Relaxed structures from a DFT study of H at the Σ9 (114)[1-10] symmetric tilt grain boundary in fcc Rh

They can include metastable forms and reference structures, such as a clean host or a free molecule. Learned potentials proposed many of the starting structures, and made any amorphous part.

A periodic cell (1 H and 216 Rh atoms), relaxed in r2SCAN with the first 32 atoms held:
217
Lattice="10.7498 0 0 5.3749 11.4019 0 0 0 24.5042" pbc="T T T"
Rh 3.359 2.843 0.064
Rh 6.047 2.843 0.064
Rh 8.734 2.843 0.064
Rh 11.422 2.843 0.064
Rh 6.047 10.683 0.658
Rh 8.734 10.683 0.658
Rh 11.422 10.683 0.658
Rh 14.109 10.683 0.658
Rh 3.359 6.33 1.08
Rh 6.047 6.33 1.08
Rh 8.734 6.33 1.08
Rh 11.422 6.33 1.08
Rh 2.016 1.375 1.727
Rh 4.703 1.375 1.727
Rh 7.39 1.375 1.727
Rh 10.078 1.375 1.727
Rh 3.359 7.076 22.777
Rh 6.047 7.076 22.777
Rh 8.734 7.076 22.777
Rh 11.422 7.076 22.777
Rh 2.016 0.629 23.424
Rh 4.703 0.629 23.424
Rh 7.39 0.629 23.424
Rh 10.078 0.629 23.424
Rh 4.703 4.982 23.847
Rh 7.39 4.982 23.847
Rh 10.078 4.982 23.847
Rh 12.766 4.982 23.847
Rh 4.703 8.544 24.44
Rh 7.39 8.544 24.44
Rh 10.078 8.544 24.44
Rh 12.766 8.544 24.44
Rh 2.014 4.123 2.224
Rh 4.702 4.122 2.223
Rh 7.389 4.122 2.223
Rh 10.077 4.123 2.224
Rh 6.046 8.624 2.239
Rh 8.733 8.624 2.238
Rh 11.421 8.624 2.238
Rh 14.108 8.624 2.239
Rh 6.047 11.062 3.196
Rh 8.735 11.062 3.196
Rh 11.422 11.062 3.196
Rh 14.109 11.062 3.196
Rh 4.703 6.622 3.372
Rh 7.39 6.622 3.373
Rh 10.078 6.622 3.372
Rh 12.765 6.623 3.372
Rh 3.36 2.268 3.842
Rh 6.047 2.268 3.84
Rh 8.734 2.268 3.841
Rh 11.421 2.268 3.841
Rh 4.703 9.166 4.441
Rh 7.39 9.166 4.441
Rh 10.078 9.166 4.441
Rh 12.765 9.166 4.441
Rh 3.359 4.726 4.649
Rh 8.733 4.726 4.649
Rh 11.421 4.727 4.649
Rh 6.046 4.726 4.651
Rh 2.016 0.38 5.324
Rh 4.704 0.38 5.324
Rh 7.39 0.38 5.324
Rh 10.078 0.38 5.324
Rh 6.047 7.226 5.625
Rh 8.734 7.226 5.624
Rh 11.421 7.227 5.625
Rh 14.109 7.226 5.624
Rh 2.016 2.853 6.121
Rh 4.703 2.852 6.124
Rh 7.39 2.852 6.123
Rh 10.077 2.853 6.121
Rh 6.047 9.879 6.621
Rh 8.734 9.879 6.622
Rh 11.421 9.879 6.622
Rh 14.109 9.879 6.622
Rh 4.703 5.325 6.923
Rh 7.39 5.325 6.923
Rh 10.076 5.325 6.921
Rh 12.766 5.325 6.921
Rh 0.672 0.977 7.593
Rh 3.361 0.978 7.593
Rh 6.047 0.979 7.596
Rh 8.734 0.978 7.593
Rh 4.704 7.939 7.807
Rh 7.39 7.939 7.807
Rh 10.077 7.939 7.806
Rh 12.766 7.939 7.806
Rh 3.361 3.437 8.403
Rh 6.047 3.439 8.406
Rh 8.732 3.437 8.403
Rh 11.422 3.436 8.398
Rh 7.39 10.482 8.873
Rh 10.077 10.486 8.873
Rh 12.766 10.486 8.873
Rh 15.452 10.482 8.873
Rh 11.421 6.042 9.046
Rh 3.36 6.043 9.054
Rh 6.046 6.043 9.055
Rh 8.732 6.043 9.054
Rh 2.02 1.574 10
Rh 4.705 1.582 10.016
Rh 7.391 1.583 10.016
Rh 10.076 1.574 10
Rh 6.048 8.484 10.011
Rh 8.735 8.485 10.009
Rh 11.422 8.492 10.003
Rh 14.11 8.485 10.009
Rh 4.705 4.328 10.53
Rh 7.389 4.328 10.53
Rh 10.063 4.32 10.511
Rh 12.781 4.321 10.511
Rh 6.047 10.784 11.166
Rh 8.735 10.78 11.167
Rh 11.422 10.784 11.165
Rh 14.108 10.78 11.167
Rh 3.371 6.429 11.592
Rh 6.046 6.424 11.596
Rh 8.722 6.429 11.592
Rh 11.421 6.455 11.579
Rh 11.421 2.77 12.146
Rh 3.366 2.84 12.184
Rh 6.046 2.849 12.186
Rh 8.726 2.84 12.184
H 11.42 4.584 12.155
Rh 4.704 8.565 12.315
Rh 7.388 8.565 12.315
Rh 10.074 8.566 12.312
Rh 12.768 8.566 12.312
Rh 2.024 0.697 12.925
Rh 4.704 0.709 12.916
Rh 7.388 0.709 12.916
Rh 10.068 0.697 12.925
Rh 4.704 5.075 13.335
Rh 7.389 5.075 13.335
Rh 10.052 5.116 13.371
Rh 12.792 5.116 13.371
Rh 6.046 10.018 13.988
Rh 8.737 10.017 13.99
Rh 11.421 10.023 13.984
Rh 14.105 10.017 13.99
Rh 2.015 2.776 14.486
Rh 4.702 2.776 14.49
Rh 7.392 2.776 14.49
Rh 10.079 2.776 14.486
Rh 6.048 7.28 14.481
Rh 8.732 7.285 14.491
Rh 11.423 7.298 14.502
Rh 14.113 7.284 14.491
Rh 2.016 0.338 15.456
Rh 4.703 0.337 15.455
Rh 7.391 0.337 15.455
Rh 10.078 0.338 15.456
Rh 3.362 4.776 15.636
Rh 6.047 4.777 15.63
Rh 8.732 4.776 15.636
Rh 11.422 4.775 15.638
Rh 4.704 9.136 16.103
Rh 7.391 9.136 16.103
Rh 10.079 9.136 16.107
Rh 12.766 9.136 16.107
Rh 3.36 2.237 16.696
Rh 6.047 2.236 16.696
Rh 8.734 2.237 16.696
Rh 11.422 2.238 16.696
Rh 4.703 6.675 16.908
Rh 7.388 6.675 16.908
Rh 10.076 6.676 16.91
Rh 12.765 6.676 16.91
Rh 6.046 11.025 17.585
Rh 8.733 11.024 17.585
Rh 11.421 11.024 17.585
Rh 14.109 11.024 17.585
Rh 2.017 4.176 17.884
Rh 4.705 4.175 17.885
Rh 7.389 4.175 17.885
Rh 10.077 4.176 17.884
Rh 6.047 8.551 18.382
Rh 8.734 8.551 18.384
Rh 11.421 8.551 18.385
Rh 14.109 8.551 18.384
Rh 2.015 1.525 18.88
Rh 4.702 1.525 18.879
Rh 7.39 1.525 18.879
Rh 10.078 1.525 18.881
Rh 3.36 6.079 19.18
Rh 6.047 6.079 19.181
Rh 8.734 6.079 19.18
Rh 11.422 6.079 19.18
Rh 7.391 10.426 19.857
Rh 10.078 10.426 19.857
Rh 12.766 10.426 19.858
Rh 15.454 10.426 19.857
Rh 3.359 3.464 20.065
Rh 6.046 3.462 20.066
Rh 8.733 3.464 20.065
Rh 11.421 3.464 20.064
Rh 4.702 7.968 20.663
Rh 7.389 7.968 20.663
Rh 10.076 7.968 20.663
Rh 12.764 7.968 20.663
Rh 0.671 0.92 21.132
Rh 3.359 0.92 21.132
Rh 6.046 0.92 21.132
Rh 8.734 0.92 21.132
Rh 4.703 5.361 21.31
Rh 7.39 5.361 21.31
Rh 10.077 5.361 21.309
Rh 12.765 5.361 21.309
Rh 2.015 2.923 22.267
Rh 4.702 2.923 22.267
Rh 7.39 2.923 22.267
Rh 10.078 2.923 22.267
Rh 6.046 9.823 22.282
Rh 8.733 9.823 22.283
Rh 11.42 9.823 22.283
Rh 14.108 9.823 22.283

A periodic cell (1 H and 216 Rh atoms), relaxed in r2SCAN with the first 32 atoms held:
217
Lattice="10.7498 0 0 5.3749 11.4019 0 0 0 24.5042" pbc="T T T"
Rh 3.359 2.843 0.064
Rh 6.047 2.843 0.064
Rh 8.734 2.843 0.064
Rh 11.422 2.843 0.064
Rh 6.047 10.683 0.658
Rh 8.734 10.683 0.658
Rh 11.422 10.683 0.658
Rh 14.109 10.683 0.658
Rh 3.359 6.33 1.08
Rh 6.047 6.33 1.08
Rh 8.734 6.33 1.08
Rh 11.422 6.33 1.08
Rh 2.016 1.375 1.727
Rh 4.703 1.375 1.727
Rh 7.39 1.375 1.727
Rh 10.078 1.375 1.727
Rh 3.359 7.076 22.777
Rh 6.047 7.076 22.777
Rh 8.734 7.076 22.777
Rh 11.422 7.076 22.777
Rh 2.016 0.629 23.424
Rh 4.703 0.629 23.424
Rh 7.39 0.629 23.424
Rh 10.078 0.629 23.424
Rh 4.703 4.982 23.847
Rh 7.39 4.982 23.847
Rh 10.078 4.982 23.847
Rh 12.766 4.982 23.847
Rh 4.703 8.544 24.44
Rh 7.39 8.544 24.44
Rh 10.078 8.544 24.44
Rh 12.766 8.544 24.44
Rh 2.015 4.123 2.223
Rh 4.702 4.123 2.225
Rh 7.389 4.123 2.221
Rh 10.077 4.123 2.225
Rh 6.046 8.625 2.239
Rh 8.733 8.625 2.239
Rh 11.42 8.625 2.239
Rh 14.108 8.625 2.239
Rh 6.047 11.063 3.197
Rh 8.735 11.063 3.197
Rh 11.422 11.063 3.197
Rh 14.109 11.063 3.197
Rh 4.703 6.623 3.372
Rh 7.391 6.621 3.371
Rh 10.078 6.623 3.372
Rh 12.765 6.623 3.372
Rh 3.36 2.269 3.842
Rh 6.047 2.269 3.842
Rh 8.734 2.269 3.842
Rh 11.421 2.269 3.842
Rh 4.703 9.167 4.442
Rh 7.39 9.166 4.441
Rh 10.078 9.167 4.442
Rh 12.765 9.167 4.442
Rh 3.359 4.726 4.648
Rh 11.421 4.726 4.648
Rh 6.047 4.727 4.651
Rh 8.733 4.727 4.651
Rh 2.016 0.381 5.325
Rh 4.703 0.381 5.326
Rh 7.391 0.381 5.326
Rh 10.078 0.381 5.325
Rh 6.048 7.227 5.624
Rh 8.733 7.227 5.624
Rh 11.421 7.227 5.624
Rh 14.11 7.227 5.624
Rh 2.016 2.854 6.122
Rh 4.704 2.853 6.124
Rh 7.391 2.853 6.125
Rh 10.077 2.853 6.124
Rh 6.048 9.881 6.623
Rh 8.733 9.881 6.623
Rh 11.421 9.88 6.625
Rh 14.109 9.88 6.625
Rh 4.705 5.325 6.92
Rh 7.39 5.324 6.924
Rh 10.075 5.325 6.92
Rh 12.765 5.324 6.918
Rh 0.674 0.982 7.594
Rh 3.357 0.982 7.594
Rh 6.046 0.981 7.597
Rh 8.735 0.98 7.597
Rh 4.708 7.939 7.804
Rh 7.391 7.939 7.809
Rh 10.073 7.939 7.804
Rh 12.766 7.934 7.802
Rh 3.361 3.437 8.406
Rh 6.048 3.438 8.409
Rh 8.733 3.437 8.409
Rh 11.42 3.437 8.406
Rh 7.39 10.488 8.876
Rh 10.075 10.492 8.872
Rh 12.765 10.494 8.872
Rh 15.455 10.492 8.872
Rh 3.367 6.031 9.044
Rh 11.413 6.031 9.045
Rh 6.047 6.043 9.057
Rh 8.733 6.043 9.057
Rh 2.017 1.584 10.021
Rh 4.703 1.584 10.024
Rh 7.392 1.587 10.026
Rh 10.08 1.584 10.024
Rh 6.051 8.484 10.013
Rh 8.731 8.484 10.013
Rh 11.394 8.498 10.001
Rh 14.138 8.497 10.001
Rh 4.705 4.323 10.529
Rh 7.391 4.327 10.53
Rh 10.077 4.323 10.529
Rh 12.766 4.322 10.523
H 12.765 7.461 10.759
Rh 6.047 10.783 11.169
Rh 8.734 10.783 11.169
Rh 11.42 10.791 11.168
Rh 14.111 10.79 11.168
Rh 3.385 6.404 11.613
Rh 6.049 6.42 11.6
Rh 8.731 6.42 11.599
Rh 11.396 6.404 11.613
Rh 3.358 2.857 12.192
Rh 6.047 2.853 12.191
Rh 8.733 2.853 12.191
Rh 11.421 2.857 12.192
Rh 4.715 8.565 12.324
Rh 7.39 8.559 12.318
Rh 10.065 8.564 12.324
Rh 12.765 8.577 12.347
Rh 2.015 0.717 12.914
Rh 4.7 0.717 12.916
Rh 7.39 0.716 12.918
Rh 10.079 0.717 12.916
Rh 4.712 5.062 13.342
Rh 7.39 5.072 13.338
Rh 10.068 5.062 13.342
Rh 12.765 5.066 13.345
Rh 6.049 10.027 13.985
Rh 8.73 10.027 13.985
Rh 11.415 10.029 13.986
Rh 14.114 10.029 13.985
Rh 2.016 2.774 14.497
Rh 4.703 2.771 14.498
Rh 7.391 2.775 14.496
Rh 10.078 2.771 14.498
Rh 6.048 7.278 14.48
Rh 8.735 7.278 14.48
Rh 11.42 7.278 14.481
Rh 14.112 7.278 14.481
Rh 2.015 0.339 15.455
Rh 4.701 0.339 15.457
Rh 7.39 0.339 15.455
Rh 10.079 0.339 15.457
Rh 3.36 4.778 15.629
Rh 6.048 4.778 15.632
Rh 8.733 4.778 15.632
Rh 11.421 4.778 15.629
Rh 4.705 9.133 16.1
Rh 7.391 9.134 16.102
Rh 10.078 9.134 16.1
Rh 12.766 9.134 16.099
Rh 3.359 2.237 16.702
Rh 6.047 2.236 16.701
Rh 8.734 2.236 16.701
Rh 11.422 2.237 16.702
Rh 4.702 6.675 16.906
Rh 7.389 6.676 16.906
Rh 10.077 6.675 16.906
Rh 12.764 6.676 16.905
Rh 6.046 11.022 17.584
Rh 8.733 11.022 17.584
Rh 11.421 11.022 17.584
Rh 14.108 11.022 17.584
Rh 2.016 4.178 17.881
Rh 4.704 4.177 17.882
Rh 7.391 4.177 17.883
Rh 10.078 4.177 17.882
Rh 6.046 8.55 18.381
Rh 8.734 8.55 18.381
Rh 11.421 8.55 18.381
Rh 14.109 8.55 18.381
Rh 2.015 1.522 18.882
Rh 4.702 1.522 18.882
Rh 7.39 1.522 18.882
Rh 10.077 1.522 18.882
Rh 3.359 6.079 19.179
Rh 6.047 6.079 19.18
Rh 8.734 6.079 19.18
Rh 11.422 6.079 19.179
Rh 7.391 10.425 19.857
Rh 10.078 10.425 19.857
Rh 12.766 10.425 19.856
Rh 15.453 10.425 19.857
Rh 3.359 3.463 20.063
Rh 6.046 3.463 20.064
Rh 8.734 3.463 20.064
Rh 11.421 3.464 20.063
Rh 4.702 7.967 20.662
Rh 7.389 7.967 20.662
Rh 10.076 7.967 20.662
Rh 12.764 7.967 20.662
Rh 0.671 0.919 21.133
Rh 3.359 0.919 21.133
Rh 6.046 0.919 21.133
Rh 8.734 0.919 21.133
Rh 4.702 5.36 21.309
Rh 7.39 5.36 21.309
Rh 10.077 5.36 21.309
Rh 12.765 5.36 21.308
Rh 2.015 2.923 22.266
Rh 4.702 2.923 22.266
Rh 7.39 2.923 22.266
Rh 10.078 2.923 22.266
Rh 6.046 9.822 22.283
Rh 8.733 9.822 22.283
Rh 11.42 9.822 22.283
Rh 14.108 9.822 22.282

A periodic cell (1 H and 215 Rh atoms), relaxed in r2SCAN with the first 32 atoms held:
216
Lattice="10.7498 0 0 5.3749 11.4019 0 0 0 24.5042" pbc="T T T"
Rh 3.359 2.843 0.064
Rh 6.047 2.843 0.064
Rh 8.734 2.843 0.064
Rh 11.422 2.843 0.064
Rh 6.047 10.683 0.658
Rh 8.734 10.683 0.658
Rh 11.422 10.683 0.658
Rh 14.109 10.683 0.658
Rh 3.359 6.33 1.08
Rh 6.047 6.33 1.08
Rh 8.734 6.33 1.08
Rh 11.422 6.33 1.08
Rh 2.016 1.375 1.727
Rh 4.703 1.375 1.727
Rh 7.39 1.375 1.727
Rh 10.078 1.375 1.727
Rh 3.359 7.076 22.777
Rh 6.047 7.076 22.777
Rh 8.734 7.076 22.777
Rh 11.422 7.076 22.777
Rh 2.016 0.629 23.424
Rh 4.703 0.629 23.424
Rh 7.39 0.629 23.424
Rh 10.078 0.629 23.424
Rh 4.703 4.982 23.847
Rh 7.39 4.982 23.847
Rh 10.078 4.982 23.847
Rh 12.766 4.982 23.847
Rh 4.703 8.544 24.44
Rh 7.39 8.544 24.44
Rh 10.078 8.544 24.44
Rh 12.766 8.544 24.44
Rh 2.013 4.117 2.225
Rh 4.697 4.123 2.248
Rh 7.395 4.124 2.248
Rh 10.08 4.118 2.224
Rh 6.046 8.625 2.242
Rh 8.735 8.623 2.242
Rh 11.421 8.622 2.241
Rh 14.106 8.624 2.241
Rh 6.047 11.06 3.202
Rh 8.735 11.059 3.199
Rh 11.422 11.059 3.199
Rh 14.109 11.059 3.199
Rh 4.702 6.626 3.376
Rh 7.392 6.625 3.376
Rh 10.081 6.616 3.379
Rh 12.763 6.616 3.379
Rh 3.358 2.256 3.85
Rh 6.047 2.263 3.844
Rh 8.736 2.256 3.849
Rh 11.422 2.263 3.851
Rh 4.701 9.164 4.45
Rh 7.391 9.164 4.45
Rh 10.08 9.158 4.447
Rh 12.762 9.158 4.447
Rh 3.357 4.721 4.649
Rh 6.046 4.724 4.647
Rh 8.735 4.721 4.649
Rh 11.421 4.719 4.668
Rh 2.024 0.363 5.338
Rh 4.707 0.37 5.332
Rh 7.387 0.369 5.333
Rh 10.07 0.363 5.338
Rh 6.047 7.222 5.627
Rh 8.741 7.217 5.634
Rh 11.421 7.216 5.646
Rh 14.102 7.217 5.635
Rh 2.014 2.849 6.128
Rh 4.705 2.847 6.123
Rh 7.389 2.846 6.123
Rh 10.08 2.849 6.127
Rh 6.047 9.892 6.636
Rh 8.747 9.861 6.636
Rh 11.421 9.857 6.641
Rh 14.096 9.86 6.636
Rh 4.701 5.321 6.915
Rh 7.392 5.321 6.915
Rh 10.103 5.328 6.96
Rh 12.74 5.328 6.96
Rh 0.672 0.988 7.613
Rh 3.363 0.976 7.603
Rh 6.047 0.965 7.605
Rh 8.732 0.976 7.603
Rh 4.702 7.937 7.803
Rh 7.392 7.937 7.803
Rh 10.101 7.878 7.84
Rh 12.741 7.878 7.84
Rh 3.353 3.442 8.392
Rh 6.047 3.429 8.403
Rh 8.741 3.442 8.392
Rh 11.422 3.471 8.396
Rh 7.396 10.479 8.879
Rh 10.082 10.469 8.888
Rh 12.761 10.47 8.887
Rh 15.448 10.479 8.879
Rh 3.378 6.034 9.039
Rh 6.047 6.04 9.05
Rh 8.715 6.034 9.039
Rh 2.019 1.584 10.03
Rh 4.706 1.579 10.027
Rh 7.389 1.578 10.028
Rh 10.076 1.584 10.03
H 11.418 5.563 10.029
Rh 11.422 8.438 9.991
Rh 6.048 8.48 10.011
Rh 8.742 8.467 10.006
Rh 14.103 8.467 10.005
Rh 4.701 4.319 10.52
Rh 7.393 4.319 10.52
Rh 10.071 4.347 10.477
Rh 12.774 4.347 10.478
Rh 11.421 10.715 11.195
Rh 6.047 10.775 11.168
Rh 8.732 10.765 11.171
Rh 14.111 10.764 11.171
Rh 11.422 6.425 11.519
Rh 3.362 6.416 11.577
Rh 6.047 6.417 11.59
Rh 8.731 6.416 11.577
Rh 3.351 2.868 12.175
Rh 6.046 2.864 12.185
Rh 8.741 2.868 12.176
Rh 11.421 2.874 12.166
Rh 10.08 8.544 12.322
Rh 12.762 8.544 12.322
Rh 4.701 8.552 12.312
Rh 7.392 8.552 12.312
Rh 2.015 0.731 12.897
Rh 4.702 0.728 12.89
Rh 7.39 0.728 12.889
Rh 10.077 0.731 12.896
Rh 4.701 5.082 13.328
Rh 7.393 5.081 13.328
Rh 10.086 5.093 13.316
Rh 12.758 5.092 13.316
Rh 6.046 10.034 13.966
Rh 8.73 10.033 13.968
Rh 11.421 10.032 13.966
Rh 14.112 10.034 13.968
Rh 2.013 2.793 14.478
Rh 4.7 2.784 14.481
Rh 7.394 2.783 14.481
Rh 10.081 2.793 14.478
Rh 6.047 7.285 14.477
Rh 8.735 7.289 14.477
Rh 11.422 7.286 14.486
Rh 14.11 7.29 14.477
Rh 2.016 0.348 15.437
Rh 4.703 0.348 15.436
Rh 7.39 0.348 15.436
Rh 10.078 0.348 15.437
Rh 3.359 4.788 15.618
Rh 6.047 4.785 15.619
Rh 8.735 4.788 15.618
Rh 11.422 4.791 15.617
Rh 4.704 9.143 16.09
Rh 7.391 9.143 16.089
Rh 10.078 9.144 16.089
Rh 12.766 9.144 16.089
Rh 3.358 2.243 16.686
Rh 6.047 2.243 16.686
Rh 8.736 2.243 16.687
Rh 11.422 2.244 16.685
Rh 4.703 6.682 16.898
Rh 7.389 6.682 16.898
Rh 10.076 6.683 16.898
Rh 12.765 6.683 16.899
Rh 6.046 11.03 17.57
Rh 8.734 11.03 17.57
Rh 11.421 11.029 17.569
Rh 14.108 11.03 17.57
Rh 2.015 4.183 17.873
Rh 4.703 4.183 17.872
Rh 7.391 4.182 17.872
Rh 10.079 4.183 17.873
Rh 6.047 8.557 18.373
Rh 8.733 8.557 18.374
Rh 11.421 8.557 18.373
Rh 14.109 8.557 18.373
Rh 2.014 1.528 18.872
Rh 4.701 1.528 18.872
Rh 7.391 1.528 18.872
Rh 10.078 1.528 18.872
Rh 3.36 6.084 19.174
Rh 6.047 6.084 19.174
Rh 8.734 6.084 19.174
Rh 11.422 6.084 19.174
Rh 7.391 10.43 19.847
Rh 10.078 10.43 19.847
Rh 12.766 10.43 19.847
Rh 15.453 10.43 19.847
Rh 3.359 3.468 20.057
Rh 6.046 3.468 20.056
Rh 8.734 3.468 20.057
Rh 11.421 3.468 20.058
Rh 4.702 7.971 20.658
Rh 7.389 7.972 20.658
Rh 10.077 7.971 20.658
Rh 12.764 7.972 20.658
Rh 0.671 0.922 21.127
Rh 3.359 0.922 21.127
Rh 6.046 0.923 21.127
Rh 8.733 0.922 21.128
Rh 4.703 5.364 21.305
Rh 7.39 5.364 21.305
Rh 10.077 5.363 21.305
Rh 12.765 5.363 21.305
Rh 2.015 2.925 22.262
Rh 4.702 2.925 22.262
Rh 7.39 2.925 22.262
Rh 10.077 2.925 22.262
Rh 6.046 9.824 22.277
Rh 8.733 9.824 22.279
Rh 11.421 9.825 22.275
Rh 14.108 9.824 22.28

A slab (1 H and 216 Rh atoms, net moment 4.5 μB), relaxed in r2SCAN with the first 32 atoms held:
217
Lattice="10.7498 0 0 5.3749 11.4019 0 0 0 37.09" pbc="T T F"
Rh 3.36 7.096 17.914
Rh 6.048 7.096 17.914
Rh 8.735 7.096 17.914
Rh 11.423 7.096 17.914
Rh 2.017 0.627 18.522
Rh 4.704 0.627 18.522
Rh 7.391 0.627 18.522
Rh 10.079 0.627 18.522
Rh 4.704 5.004 19.015
Rh 7.391 5.004 19.015
Rh 10.079 5.004 19.015
Rh 12.767 5.004 19.015
Rh 4.704 8.548 19.587
Rh 7.391 8.548 19.587
Rh 10.079 8.548 19.587
Rh 12.767 8.548 19.587
Rh 3.36 2.859 19.709
Rh 6.048 2.859 19.709
Rh 8.735 2.859 19.709
Rh 11.423 2.859 19.709
Rh 6.048 10.693 20.263
Rh 8.735 10.693 20.263
Rh 11.423 10.693 20.263
Rh 14.11 10.693 20.263
Rh 3.36 6.315 20.772
Rh 6.048 6.315 20.772
Rh 8.735 6.315 20.772
Rh 11.423 6.315 20.772
Rh 2.017 1.376 21.355
Rh 4.704 1.376 21.355
Rh 7.391 1.376 21.355
Rh 10.079 1.376 21.355
Rh 3.359 5.953 6.497
Rh 6.048 5.952 6.497
Rh 8.738 5.953 6.497
Rh 11.423 5.961 6.496
H 11.422 1.504 6.928
Rh 6.047 3.244 7.384
Rh 11.422 3.246 7.363
Rh 3.383 3.263 7.381
Rh 8.712 3.263 7.381
Rh 4.704 7.887 7.696
Rh 7.391 7.887 7.696
Rh 10.078 7.889 7.697
Rh 12.766 7.889 7.697
Rh 2.082 0.842 7.934
Rh 10.012 0.843 7.934
Rh 4.713 0.887 7.957
Rh 7.381 0.887 7.957
Rh 4.703 5.33 8.581
Rh 7.393 5.33 8.582
Rh 10.079 5.328 8.579
Rh 12.768 5.327 8.579
Rh 6.049 9.916 8.895
Rh 8.734 9.931 8.886
Rh 11.423 9.922 8.891
Rh 14.112 9.931 8.887
Rh 2.02 2.843 9.559
Rh 10.076 2.844 9.559
Rh 4.706 2.855 9.576
Rh 7.39 2.855 9.576
Rh 6.048 7.319 9.897
Rh 8.734 7.326 9.898
Rh 11.423 7.317 9.897
Rh 14.112 7.326 9.898
Rh 2.017 0.309 10.425
Rh 4.706 0.312 10.421
Rh 7.391 0.312 10.421
Rh 10.08 0.309 10.425
Rh 3.357 4.773 10.807
Rh 6.048 4.777 10.81
Rh 8.739 4.773 10.807
Rh 11.423 4.77 10.803
Rh 4.704 9.21 11.22
Rh 7.393 9.21 11.22
Rh 10.081 9.212 11.218
Rh 12.766 9.212 11.218
Rh 11.423 2.223 11.747
Rh 3.358 2.225 11.751
Rh 6.048 2.224 11.756
Rh 8.738 2.225 11.751
Rh 4.703 6.688 12.117
Rh 7.393 6.688 12.117
Rh 10.08 6.689 12.116
Rh 12.765 6.689 12.116
Rh 6.048 11.077 12.637
Rh 8.736 11.08 12.634
Rh 11.423 11.081 12.635
Rh 14.11 11.08 12.634
Rh 2.016 4.149 13.039
Rh 4.704 4.15 13.04
Rh 7.393 4.15 13.04
Rh 10.081 4.149 13.039
Rh 6.048 8.59 13.504
Rh 8.737 8.59 13.504
Rh 11.423 8.592 13.504
Rh 14.11 8.59 13.504
Rh 2.016 1.559 13.974
Rh 4.704 1.559 13.975
Rh 7.392 1.559 13.975
Rh 10.079 1.559 13.974
Rh 3.36 6.081 14.351
Rh 6.047 6.081 14.351
Rh 8.735 6.081 14.35
Rh 11.422 6.081 14.35
Rh 7.392 10.46 14.943
Rh 10.079 10.46 14.943
Rh 12.768 10.46 14.943
Rh 15.455 10.46 14.943
Rh 3.36 3.477 15.216
Rh 6.048 3.476 15.217
Rh 8.736 3.477 15.216
Rh 11.423 3.477 15.216
Rh 4.704 7.988 15.782
Rh 7.391 7.988 15.782
Rh 10.079 7.989 15.783
Rh 12.766 7.989 15.783
Rh 0.673 0.943 16.234
Rh 3.36 0.943 16.233
Rh 6.048 0.943 16.234
Rh 8.736 0.943 16.233
Rh 4.704 5.368 16.478
Rh 7.391 5.368 16.478
Rh 10.079 5.369 16.478
Rh 12.766 5.369 16.478
Rh 2.017 2.935 17.414
Rh 4.704 2.935 17.414
Rh 7.392 2.935 17.414
Rh 10.079 2.935 17.414
Rh 6.047 9.837 17.382
Rh 8.735 9.837 17.382
Rh 11.422 9.837 17.384
Rh 14.109 9.837 17.382
Rh 2.016 4.139 21.918
Rh 4.703 4.139 21.918
Rh 7.391 4.139 21.918
Rh 10.078 4.139 21.918
Rh 6.048 8.629 21.876
Rh 8.735 8.629 21.875
Rh 11.423 8.629 21.876
Rh 14.11 8.629 21.876
Rh 6.047 11.062 22.809
Rh 8.735 11.062 22.809
Rh 11.422 11.061 22.809
Rh 14.109 11.062 22.809
Rh 4.704 6.648 23.067
Rh 7.391 6.648 23.067
Rh 10.079 6.648 23.067
Rh 12.766 6.648 23.067
Rh 3.36 2.279 23.474
Rh 6.047 2.279 23.474
Rh 8.735 2.279 23.474
Rh 11.422 2.279 23.474
Rh 4.704 9.17 24.077
Rh 7.391 9.17 24.077
Rh 10.079 9.169 24.077
Rh 12.766 9.17 24.077
Rh 3.361 4.753 24.35
Rh 6.048 4.753 24.35
Rh 8.736 4.753 24.35
Rh 11.423 4.753 24.35
Rh 2.016 0.363 24.935
Rh 4.704 0.363 24.935
Rh 7.391 0.363 24.935
Rh 10.079 0.363 24.935
Rh 6.048 7.27 25.341
Rh 8.735 7.27 25.341
Rh 11.422 7.27 25.341
Rh 14.11 7.27 25.341
Rh 2.016 2.875 25.753
Rh 4.704 2.875 25.753
Rh 7.391 2.875 25.753
Rh 10.079 2.875 25.753
Rh 6.047 9.843 26.273
Rh 8.735 9.843 26.273
Rh 11.422 9.843 26.273
Rh 14.11 9.843 26.273
Rh 4.704 5.375 26.63
Rh 7.391 5.375 26.63
Rh 10.078 5.375 26.63
Rh 12.766 5.375 26.63
Rh 0.673 0.959 27.148
Rh 3.36 0.959 27.148
Rh 6.048 0.959 27.149
Rh 8.735 0.959 27.149
Rh 4.703 7.888 27.569
Rh 7.39 7.888 27.569
Rh 10.078 7.888 27.569
Rh 12.765 7.888 27.569
Rh 3.36 3.464 27.985
Rh 6.047 3.464 27.985
Rh 8.735 3.464 27.985
Rh 11.422 3.464 27.985
Rh 7.392 10.46 28.475
Rh 10.079 10.46 28.475
Rh 12.767 10.46 28.475
Rh 15.454 10.46 28.475
Rh 3.36 6.038 28.926
Rh 6.048 6.038 28.926
Rh 8.735 6.038 28.926
Rh 11.423 6.038 28.926
Rh 2.017 1.624 29.428
Rh 4.705 1.624 29.428
Rh 7.392 1.624 29.428
Rh 10.079 1.624 29.428
Rh 6.048 8.568 29.725
Rh 8.736 8.568 29.725
Rh 11.423 8.568 29.725
Rh 14.11 8.568 29.725
Rh 2.017 4.142 30.103
Rh 4.704 4.142 30.103
Rh 7.391 4.142 30.103
Rh 10.079 4.142 30.103
Rh 6.048 11.108 30.59
Rh 8.735 11.108 30.59
Rh 11.423 11.108 30.59
Rh 14.11 11.108 30.59
